Relaxed crystal structures

Ti3N2 (C2/m), relaxed in r2SCAN:
{"group": "C2/m", "cell": {"a": 5.179, "b": 8.943, "c": 5.164, "beta": 109.4}, "sites": [["Ti", "4i", 0.2326, 0, 0.2439], ["Ti", "8j", 0.25, 0.3395, 0.2386], ["N", "2b", 0, 0.5, 0], ["N", "2c", 0, 0, 0.5], ["N", "4g", 0, 0.1668, 0]]}
